Relaxed structures from a DFT study of (benzene)(1,3-cyclohexadiene)ruthenium adsorbed on hydroxylated anatase TiO2(001), with 4.7 terminal OH per nm²

They can include metastable forms and reference structures, such as a clean host or a free molecule. Learned potentials proposed many of the starting structures, and made any amorphous part.

A slab (C12H26O78RuTi36), relaxed in r2SCAN+rVV10 with the first 63 atoms held:
153
Lattice="11.3252 0 0 0 11.3252 0 0 0 33" pbc="T T F"
H 8.209 0.358 5
H 1.219 0.565 5.51
H 5.074 3.08 5.616
O 7.602 0.597 5.709
H 11.316 2.146 5.725
O 0.296 0.587 5.818
O 3.492 0.589 5.821
H 3.692 1.567 5.768
H 7.426 2.144 5.76
O 11.254 3.138 5.788
O 4.137 3.077 5.883
O 7.269 3.125 5.881
O 0.017 5.879 6.621
O 3.733 5.895 6.627
O 7.56 5.909 6.598
O 11.28 9.149 6.622
O 3.805 9.166 6.598
O 7.571 9.197 6.658
Ti 11.31 4.165 7.205
Ti 3.755 10.856 7.22
Ti 7.536 10.867 7.233
Ti 3.772 4.221 7.28
Ti 7.527 4.213 7.252
Ti 11.322 10.812 7.269
Ti -0.001 7.499 7.414
Ti 3.772 7.538 7.405
Ti 7.549 7.511 7.417
O 9.453 11.131 7.65
O 5.666 11.151 7.643
O 1.909 3.917 7.657
O 9.411 4.004 7.693
O 5.644 4.198 7.778
O 5.663 7.532 7.775
O 9.434 7.519 7.785
O 1.884 7.566 7.78
O 1.871 10.9 7.752
O 3.765 3.738 9.233
O 7.541 3.722 9.218
O 11.323 3.737 9.187
O 7.551 11.246 9.197
O 11.315 11.25 9.237
O 3.781 11.277 9.204
O 3.774 7.502 9.328
O 7.546 7.479 9.333
O 11.324 7.494 9.337
Ti 1.874 3.714 9.639
Ti 9.431 3.734 9.633
Ti 5.655 11.305 9.639
Ti 9.438 11.298 9.65
Ti 5.659 3.75 9.663
Ti 1.887 7.501 9.727
Ti 5.658 7.518 9.728
Ti 9.437 7.51 9.728
Ti 1.89 11.271 9.658
O 1.877 1.839 10.058
O 5.665 1.846 10.059
O 9.434 1.844 10.06
O 1.883 5.615 10.093
O 5.657 5.631 10.125
O 9.435 5.617 10.103
O 1.894 9.389 10.119
O 5.66 9.404 10.093
O 9.427 9.398 10.096
O 1.891 11.276 11.626
O 5.654 11.302 11.629
O 9.436 11.298 11.636
O 1.876 3.718 11.673
O 5.666 3.729 11.693
O 9.428 3.727 11.68
O 1.888 7.5 11.693
O 5.659 7.526 11.691
O 9.427 7.516 11.682
Ti 1.885 9.397 12.038
Ti 5.659 9.421 12.028
Ti 9.435 9.417 12.028
Ti 1.888 1.827 12.08
Ti 5.66 1.851 12.113
Ti 9.433 1.863 12.102
Ti 1.874 5.581 12.112
Ti 5.66 5.602 12.119
Ti 9.431 5.601 12.113
O 3.772 9.436 12.435
O 7.546 9.449 12.423
O 11.323 9.41 12.429
O 11.32 1.826 12.51
O 3.772 1.854 12.528
O 3.77 5.62 12.548
O 7.539 5.621 12.544
O 7.554 1.831 12.56
O 11.319 5.611 12.55
O 1.875 1.424 13.976
O 9.42 5.911 14.045
O 1.885 9.405 13.995
O 5.662 9.417 13.982
O 9.431 9.397 13.977
O 5.645 1.612 14.058
O 9.468 1.674 14.082
O 1.887 5.82 14.073
O 5.656 5.864 14.084
Ti 3.773 9.421 14.35
Ti 7.547 9.449 14.34
Ti 11.322 9.39 14.349
Ti 0.001 1.375 14.473
Ti 3.759 1.395 14.502
Ti 7.545 1.452 14.542
Ti 3.756 6.074 14.509
Ti 7.548 6.108 14.514
Ti 11.313 6.06 14.534
O 3.78 7.743 15.112
O 7.539 7.78 15.122
O 11.287 11.034 15.139
O 7.567 11.064 15.15
O 11.319 7.764 15.151
O 3.79 11.029 15.165
O 0.357 2.507 15.885
O 3.517 2.479 15.881
O 7.535 2.518 15.933
H 3.646 3.466 15.992
H 7.572 3.507 16.05
H 0 4.046 16.002
O 3.761 5.014 16.016
O 11.231 5.039 15.966
O 7.599 5.093 16.03
H 1.299 2.504 16.135
H 4.154 5.36 16.832
H 5.739 6.932 16.766
H 7.65 5.537 16.909
H 9.561 7.218 16.897
C 5.655 6.848 17.843
H 5.892 4.65 18.019
C 9.354 7.179 17.958
H 9.74 5.056 18.124
H 8.829 9.277 18.095
H 5.728 8.951 18.221
C 5.747 5.594 18.537
C 8.959 8.35 18.64
C 9.454 5.954 18.657
C 5.596 7.985 18.704
Ru 7.398 6.831 19.058
H 3.656 8.194 19.599
C 4.687 7.99 19.915
C 5.765 5.732 19.96
C 9.156 5.91 20.038
C 8.727 8.319 20.045
H 6.031 4.838 20.519
H 9.179 4.965 20.566
H 4.973 8.816 20.571
H 8.418 9.218 20.562
H 3.801 6.165 20.716
C 4.783 6.652 20.656
C 8.826 7.103 20.741
H 5.11 6.805 21.687
H 8.595 7.06 21.798

A slab (C12H26O78RuTi36), relaxed in r2SCAN+rVV10 with the first 63 atoms held:
153
Lattice="11.3252 0 0 0 11.3252 0 0 0 33" pbc="T T F"
H 8.209 0.358 5
H 1.219 0.565 5.51
H 5.074 3.08 5.616
O 7.602 0.597 5.709
H 11.316 2.146 5.725
O 0.296 0.587 5.818
O 3.492 0.589 5.821
H 3.692 1.567 5.768
H 7.426 2.144 5.76
O 11.254 3.138 5.788
O 4.137 3.077 5.883
O 7.269 3.125 5.881
O 0.017 5.879 6.621
O 3.733 5.895 6.627
O 7.56 5.909 6.598
O 11.28 9.149 6.622
O 3.805 9.166 6.598
O 7.571 9.197 6.658
Ti 11.31 4.165 7.205
Ti 3.755 10.856 7.22
Ti 7.536 10.867 7.233
Ti 3.772 4.221 7.28
Ti 7.527 4.213 7.252
Ti 11.322 10.812 7.269
Ti -0.001 7.499 7.414
Ti 3.772 7.538 7.405
Ti 7.549 7.511 7.417
O 9.453 11.131 7.65
O 5.666 11.151 7.643
O 1.909 3.917 7.657
O 9.411 4.004 7.693
O 5.644 4.198 7.778
O 5.663 7.532 7.775
O 9.434 7.519 7.785
O 1.884 7.566 7.78
O 1.871 10.9 7.752
O 3.765 3.738 9.233
O 7.541 3.722 9.218
O 11.323 3.737 9.187
O 7.551 11.246 9.197
O 11.315 11.25 9.237
O 3.781 11.277 9.204
O 3.774 7.502 9.328
O 7.546 7.479 9.333
O 11.324 7.494 9.337
Ti 1.874 3.714 9.639
Ti 9.431 3.734 9.633
Ti 5.655 11.305 9.639
Ti 9.438 11.298 9.65
Ti 5.659 3.75 9.663
Ti 1.887 7.501 9.727
Ti 5.658 7.518 9.728
Ti 9.437 7.51 9.728
Ti 1.89 11.271 9.658
O 1.877 1.839 10.058
O 5.665 1.846 10.059
O 9.434 1.844 10.06
O 1.883 5.615 10.093
O 5.657 5.631 10.125
O 9.435 5.617 10.103
O 1.894 9.389 10.119
O 5.66 9.404 10.093
O 9.427 9.398 10.096
O 5.646 11.283 11.595
O 9.447 11.296 11.639
O 1.87 3.724 11.673
O 5.667 3.724 11.694
O 9.431 3.727 11.679
O 1.889 7.511 11.673
O 5.66 7.517 11.7
O 9.426 7.509 11.687
O 1.879 11.294 11.656
Ti 1.886 9.413 12.041
Ti 5.657 9.408 12.031
Ti 9.432 9.415 12.03
Ti 5.655 1.825 12.067
Ti 1.879 1.86 12.108
Ti 9.44 1.867 12.098
Ti 1.88 5.611 12.099
Ti 5.668 5.588 12.128
Ti 9.43 5.603 12.128
O 3.77 9.421 12.439
O 7.545 9.421 12.424
O 11.322 9.381 12.43
O 7.552 1.824 12.499
O 3.766 1.855 12.522
O 3.777 5.621 12.536
O 11.32 5.602 12.545
O 11.316 1.828 12.555
O 7.539 5.621 12.581
O 5.667 1.345 13.938
O 1.892 6.015 14
O 1.879 9.414 13.997
O 9.435 9.411 13.976
O 5.661 9.457 13.982
O 1.893 1.674 14.084
O 9.408 1.691 14.091
O 5.632 5.78 14.125
O 9.45 5.864 14.072
Ti 7.544 9.401 14.347
Ti 11.319 9.39 14.347
Ti 3.772 9.429 14.361
Ti 3.795 1.407 14.486
Ti 7.527 1.375 14.451
Ti 11.32 1.423 14.534
Ti 0.007 6.074 14.517
Ti 3.77 6.096 14.489
Ti 7.556 6.055 14.569
O 3.805 7.772 15.123
O 7.533 7.772 15.138
O 7.601 11.043 15.148
O 11.3 11.077 15.11
O 11.306 7.778 15.154
O 3.741 11.054 15.165
O 4.172 2.544 15.806
O 7.105 2.538 15.807
H 3.887 3.502 15.916
O 0.221 4.99 15.904
O 3.413 4.973 15.918
O 11.302 2.437 16.049
H 6.143 2.562 16.001
H 0.091 4.005 16.023
H 7.503 4.065 16.028
O 7.621 5.054 16.014
H 2.473 4.962 16.171
H 9.139 0.79 16.816
H 2.044 1.014 16.77
H 0.022 2.034 16.954
H 1.292 10.246 17.308
H 9.379 3.134 17.693
C 2.21 0.812 17.828
C 9.11 0.985 17.877
H 3.283 0.97 17.992
C 1.802 10.702 18.162
C 9.241 2.31 18.383
H 1.5 2.84 18.353
H 2.683 10.078 18.364
H 8.874 10.227 18.405
C 1.418 1.8 18.668
C 8.943 11.24 18.78
Ru 10.799 1.007 19.322
C 0.871 10.686 19.354
H 0.457 9.71 19.599
C 9.209 2.56 19.767
C 1.364 1.591 20.087
H 9.33 3.57 20.137
C 8.939 0.152 20.175
C 1.096 0.244 20.46
C 9.115 1.471 20.669
H 1.45 2.384 20.821
H 8.867 10.645 20.864
H 0.942 11.288 21.496
H 9.15 1.647 21.737

A slab (C12H26O78RuTi36), relaxed in r2SCAN+rVV10 with the first 63 atoms held:
153
Lattice="11.3252 0 0 0 11.3252 0 0 0 33" pbc="T T F"
H 8.209 0.358 5
H 1.219 0.565 5.51
H 5.074 3.08 5.616
O 7.602 0.597 5.709
H 11.316 2.146 5.725
O 0.296 0.587 5.818
O 3.492 0.589 5.821
H 3.692 1.567 5.768
H 7.426 2.144 5.76
O 11.254 3.138 5.788
O 4.137 3.077 5.883
O 7.269 3.125 5.881
O 0.017 5.879 6.621
O 3.733 5.895 6.627
O 7.56 5.909 6.598
O 11.28 9.149 6.622
O 3.805 9.166 6.598
O 7.571 9.197 6.658
Ti 11.31 4.165 7.205
Ti 3.755 10.856 7.22
Ti 7.536 10.867 7.233
Ti 3.772 4.221 7.28
Ti 7.527 4.213 7.252
Ti 11.322 10.812 7.269
Ti -0.001 7.499 7.414
Ti 3.772 7.538 7.405
Ti 7.549 7.511 7.417
O 9.453 11.131 7.65
O 5.666 11.151 7.643
O 1.909 3.917 7.657
O 9.411 4.004 7.693
O 5.644 4.198 7.778
O 5.663 7.532 7.775
O 9.434 7.519 7.785
O 1.884 7.566 7.78
O 1.871 10.9 7.752
O 3.765 3.738 9.233
O 7.541 3.722 9.218
O 11.323 3.737 9.187
O 7.551 11.246 9.197
O 11.315 11.25 9.237
O 3.781 11.277 9.204
O 3.774 7.502 9.328
O 7.546 7.479 9.333
O 11.324 7.494 9.337
Ti 1.874 3.714 9.639
Ti 9.431 3.734 9.633
Ti 5.655 11.305 9.639
Ti 9.438 11.298 9.65
Ti 5.659 3.75 9.663
Ti 1.887 7.501 9.727
Ti 5.658 7.518 9.728
Ti 9.437 7.51 9.728
Ti 1.89 11.271 9.658
O 1.877 1.839 10.058
O 5.665 1.846 10.059
O 9.434 1.844 10.06
O 1.883 5.615 10.093
O 5.657 5.631 10.125
O 9.435 5.617 10.103
O 1.894 9.389 10.119
O 5.66 9.404 10.093
O 9.427 9.398 10.096
O 5.646 11.285 11.603
O 9.442 11.295 11.637
O 1.873 3.723 11.673
O 5.668 3.724 11.693
O 9.427 3.726 11.679
O 1.886 7.511 11.672
O 5.659 7.517 11.699
O 9.43 7.508 11.687
O 1.883 11.293 11.655
Ti 1.885 9.412 12.04
Ti 5.656 9.409 12.031
Ti 9.433 9.415 12.03
Ti 5.653 1.829 12.074
Ti 1.883 1.858 12.108
Ti 9.434 1.866 12.095
Ti 1.878 5.61 12.098
Ti 5.667 5.589 12.127
Ti 9.433 5.602 12.127
O 3.77 9.415 12.438
O 7.545 9.413 12.423
O 11.322 9.388 12.43
O 7.549 1.818 12.502
O 11.314 1.827 12.547
O 3.767 1.851 12.528
O 3.776 5.618 12.534
O 11.321 5.599 12.545
O 7.541 5.621 12.58
O 5.668 1.403 13.966
O 1.892 6.03 13.995
O 1.88 9.416 13.996
O 9.434 9.416 13.976
O 5.661 9.462 13.981
O 1.889 1.662 14.078
O 9.405 1.684 14.084
O 5.631 5.782 14.121
O 9.453 5.867 14.072
Ti 7.545 9.395 14.345
Ti 11.32 9.4 14.347
Ti 3.773 9.425 14.359
Ti 3.79 1.405 14.502
Ti 7.534 1.373 14.462
Ti 11.319 1.426 14.52
Ti 0.009 6.088 14.517
Ti 3.77 6.094 14.486
Ti 7.557 6.051 14.563
O 3.807 7.771 15.124
O 7.532 7.768 15.134
O 7.598 11.042 15.144
O 11.302 11.08 15.118
O 11.303 7.789 15.158
O 3.737 11.05 15.167
O 4.083 2.498 15.871
O 7.178 2.499 15.877
O 0.236 5.014 15.909
O 3.404 4.966 15.906
O 11.297 2.472 16.006
H 3.851 3.47 15.952
H 0.088 4.028 16.01
H 7.53 4.05 16.03
O 7.619 5.04 16
H 6.237 2.497 16.134
H 2.461 4.968 16.149
H 1.837 0.58 16.883
H 9.225 0.633 16.909
H 11.299 2.071 16.919
H 1.871 2.938 17.929
H 9.235 2.933 17.912
C 1.839 0.737 17.955
C 9.409 0.768 17.966
H 9.715 9.981 18.328
C 1.856 2.039 18.536
C 9.416 2.065 18.535
H 1.505 10.018 18.496
C 9.671 10.967 18.774
C 1.719 11.004 18.904
Ru 0.043 1.038 19.077
C 9.686 2.222 19.912
H 3.577 10.67 19.928
C 1.746 2.038 19.96
C 2.559 11.005 20.165
C 9.879 11.121 20.174
H 9.742 3.214 20.341
H 1.558 3.004 20.425
C 9.887 1.081 20.74
C 2.574 1.079 20.791
H 10.088 10.255 20.788
H 3.6 1.459 20.879
H 2.152 10.272 20.866
H 2.171 1.051 21.807
H 10.101 1.21 21.793

A slab (C12H26O78RuTi36), relaxed in r2SCAN+rVV10 with the first 63 atoms held:
153
Lattice="11.3252 0 0 0 11.3252 0 0 0 33" pbc="T T F"
H 8.209 0.358 5
H 1.219 0.565 5.51
H 5.074 3.08 5.616
O 7.602 0.597 5.709
H 11.316 2.146 5.725
O 0.296 0.587 5.818
O 3.492 0.589 5.821
H 3.692 1.567 5.768
H 7.426 2.144 5.76
O 11.254 3.138 5.788
O 4.137 3.077 5.883
O 7.269 3.125 5.881
O 0.017 5.879 6.621
O 3.733 5.895 6.627
O 7.56 5.909 6.598
O 11.28 9.149 6.622
O 3.805 9.166 6.598
O 7.571 9.197 6.658
Ti 11.31 4.165 7.205
Ti 3.755 10.856 7.22
Ti 7.536 10.867 7.233
Ti 3.772 4.221 7.28
Ti 7.527 4.213 7.252
Ti 11.322 10.812 7.269
Ti -0.001 7.499 7.414
Ti 3.772 7.538 7.405
Ti 7.549 7.511 7.417
O 9.453 11.131 7.65
O 5.666 11.151 7.643
O 1.909 3.917 7.657
O 9.411 4.004 7.693
O 5.644 4.198 7.778
O 5.663 7.532 7.775
O 9.434 7.519 7.785
O 1.884 7.566 7.78
O 1.871 10.9 7.752
O 3.765 3.738 9.233
O 7.541 3.722 9.218
O 11.323 3.737 9.187
O 7.551 11.246 9.197
O 11.315 11.25 9.237
O 3.781 11.277 9.204
O 3.774 7.502 9.328
O 7.546 7.479 9.333
O 11.324 7.494 9.337
Ti 1.874 3.714 9.639
Ti 9.431 3.734 9.633
Ti 5.655 11.305 9.639
Ti 9.438 11.298 9.65
Ti 5.659 3.75 9.663
Ti 1.887 7.501 9.727
Ti 5.658 7.518 9.728
Ti 9.437 7.51 9.728
Ti 1.89 11.271 9.658
O 1.877 1.839 10.058
O 5.665 1.846 10.059
O 9.434 1.844 10.06
O 1.883 5.615 10.093
O 5.657 5.631 10.125
O 9.435 5.617 10.103
O 1.894 9.389 10.119
O 5.66 9.404 10.093
O 9.427 9.398 10.096
O 5.649 11.286 11.605
O 9.441 11.296 11.637
O 1.873 3.723 11.673
O 5.669 3.724 11.693
O 9.425 3.726 11.679
O 1.884 7.511 11.67
O 5.659 7.516 11.699
O 9.429 7.508 11.688
O 1.88 11.292 11.654
Ti 1.883 9.412 12.04
Ti 5.657 9.409 12.03
Ti 9.43 9.415 12.029
Ti 5.654 1.83 12.077
Ti 1.882 1.858 12.105
Ti 9.434 1.866 12.097
Ti 1.877 5.611 12.097
Ti 5.669 5.589 12.127
Ti 9.431 5.602 12.128
O 3.769 9.414 12.435
O 7.544 9.411 12.424
O 11.32 9.386 12.43
O 3.767 1.847 12.524
O 7.55 1.817 12.509
O 11.313 1.827 12.546
O 3.776 5.618 12.534
O 11.32 5.597 12.544
O 7.54 5.622 12.581
O 5.664 1.422 13.972
O 1.891 6.036 13.992
O 1.879 9.409 13.995
O 9.433 9.425 13.977
O 5.658 9.463 13.98
O 1.889 1.66 14.071
O 9.41 1.688 14.089
O 5.631 5.78 14.122
O 9.452 5.866 14.073
Ti 7.543 9.401 14.347
Ti 11.317 9.399 14.347
Ti 3.772 9.421 14.354
Ti 3.788 1.402 14.498
Ti 7.538 1.384 14.472
Ti 11.323 1.425 14.52
Ti 0.008 6.086 14.516
Ti 3.77 6.093 14.482
Ti 7.557 6.054 14.567
O 3.807 7.771 15.124
O 7.529 7.772 15.132
O 7.582 11.049 15.138
O 11.316 11.079 15.117
O 11.303 7.788 15.158
O 3.728 11.048 15.167
O 4.035 2.481 15.89
O 7.175 2.52 15.873
H 3.827 3.46 15.947
O 0.247 5.009 15.904
O 3.392 4.96 15.897
O 0.011 2.466 16.012
H 0.105 4.022 16.011
H 7.539 4.064 16.049
O 7.62 5.055 16.009
H 2.442 4.961 16.117
H 6.241 2.507 16.15
H 9.401 0.661 16.799
H 11.292 2.058 16.921
H 2.004 0.482 16.95
C 9.364 0.793 17.873
H 9.436 2.996 17.907
C 1.787 0.61 18.003
H 2.084 2.758 17.988
H 1.348 9.839 18.324
H 9.578 10.046 18.364
C 9.391 2.081 18.488
C 1.83 1.896 18.593
C 1.435 10.815 18.785
C 9.399 11.029 18.794
Ru 11.134 0.974 19.058
H 7.494 10.761 19.747
C 9.452 2.034 19.914
C 1.525 2.052 19.963
C 8.518 11.039 20.026
C 1.19 10.961 20.181
H 1.51 3.039 20.405
H 9.671 2.976 20.413
C 8.551 1.095 20.691
H 8.865 10.269 20.719
C 1.235 0.912 20.766
H 7.543 1.524 20.756
H 0.913 10.1 20.774
H 8.918 1.019 21.718
H 0.994 1.038 21.814

A slab (H12O78Ti36), relaxed in r2SCAN+rVV10 with the first 63 atoms held:
126
Lattice="11.3252 0 0 0 11.3252 0 0 0 29" pbc="T T F"
H 8.209 0.358 5
H 1.219 0.565 5.51
H 5.074 3.08 5.616
O 7.602 0.597 5.709
H 11.316 2.146 5.725
O 0.296 0.587 5.818
O 3.492 0.589 5.821
H 3.692 1.567 5.768
H 7.426 2.144 5.76
O 11.254 3.138 5.788
O 4.137 3.077 5.883
O 7.269 3.125 5.881
O 0.017 5.879 6.621
O 3.733 5.895 6.627
O 7.56 5.909 6.598
O 11.28 9.149 6.622
O 3.805 9.166 6.598
O 7.571 9.197 6.658
Ti 11.31 4.165 7.205
Ti 3.755 10.856 7.22
Ti 7.536 10.867 7.233
Ti 3.772 4.221 7.28
Ti 7.527 4.213 7.252
Ti 11.322 10.812 7.269
Ti -0.001 7.499 7.414
Ti 3.772 7.538 7.405
Ti 7.549 7.511 7.417
O 9.453 11.131 7.65
O 5.666 11.151 7.643
O 1.909 3.917 7.657
O 9.411 4.004 7.693
O 5.644 4.198 7.778
O 5.663 7.532 7.775
O 9.434 7.519 7.785
O 1.884 7.566 7.78
O 1.871 10.9 7.752
O 3.765 3.738 9.233
O 7.541 3.722 9.218
O 11.323 3.737 9.187
O 7.551 11.246 9.197
O 11.315 11.25 9.237
O 3.781 11.277 9.204
O 3.774 7.502 9.328
O 7.546 7.479 9.333
O 11.324 7.494 9.337
Ti 1.874 3.714 9.639
Ti 9.431 3.734 9.633
Ti 5.655 11.305 9.639
Ti 9.438 11.298 9.65
Ti 5.659 3.75 9.663
Ti 1.887 7.501 9.727
Ti 5.658 7.518 9.728
Ti 9.437 7.51 9.728
Ti 1.89 11.271 9.658
O 1.877 1.839 10.058
O 5.665 1.846 10.059
O 9.434 1.844 10.06
O 1.883 5.615 10.093
O 5.657 5.631 10.125
O 9.435 5.617 10.103
O 1.894 9.389 10.119
O 5.66 9.404 10.093
O 9.427 9.398 10.096
O 1.888 11.275 11.623
O 5.656 11.301 11.627
O 9.433 11.299 11.639
O 1.883 3.722 11.673
O 5.662 3.732 11.692
O 9.426 3.733 11.682
O 1.886 7.494 11.698
O 5.653 7.522 11.695
O 9.445 7.518 11.674
Ti 1.884 9.396 12.04
Ti 5.661 9.421 12.029
Ti 9.437 9.421 12.028
Ti 1.884 1.823 12.078
Ti 5.656 1.847 12.112
Ti 9.425 1.868 12.105
Ti 1.879 5.578 12.119
Ti 5.662 5.599 12.115
Ti 9.441 5.611 12.105
O 0 9.418 12.431
O 3.772 9.44 12.431
O 7.549 9.436 12.419
O 11.315 1.833 12.507
O 3.766 1.856 12.522
O 7.54 5.647 12.526
O 7.548 1.836 12.554
O 0.005 5.612 12.559
O 3.775 5.642 12.563
O 1.869 1.399 13.965
O 5.635 1.591 14.048
O 9.42 5.966 14.02
O 1.887 9.392 13.994
O 5.662 9.418 13.975
O 9.434 9.372 13.976
O 9.46 1.68 14.083
O 1.892 5.745 14.118
O 5.677 5.783 14.115
Ti 3.775 9.41 14.345
Ti 7.55 9.429 14.341
Ti 11.321 9.382 14.353
Ti 3.75 1.381 14.494
Ti 7.536 1.432 14.539
Ti 11.322 1.372 14.467
Ti 3.759 6.045 14.523
Ti 11.306 6.05 14.544
Ti 7.545 6.103 14.491
O 0.021 7.747 15.146
O 3.797 7.72 15.091
O 7.515 7.772 15.119
O 7.569 11.05 15.138
O 11.283 11.029 15.129
O 3.784 11.017 15.159
O 0.364 2.521 15.859
O 3.491 2.474 15.861
O 7.479 2.472 15.946
H 3.648 3.455 15.986
H 7.527 3.464 16.022
H 11.252 4.036 16.007
O 7.796 5.027 15.974
O 11.074 5.018 15.966
H 1.303 2.519 16.122
O 3.841 4.996 16.051
H 8.701 5.068 16.326
H 4.513 5.199 16.712
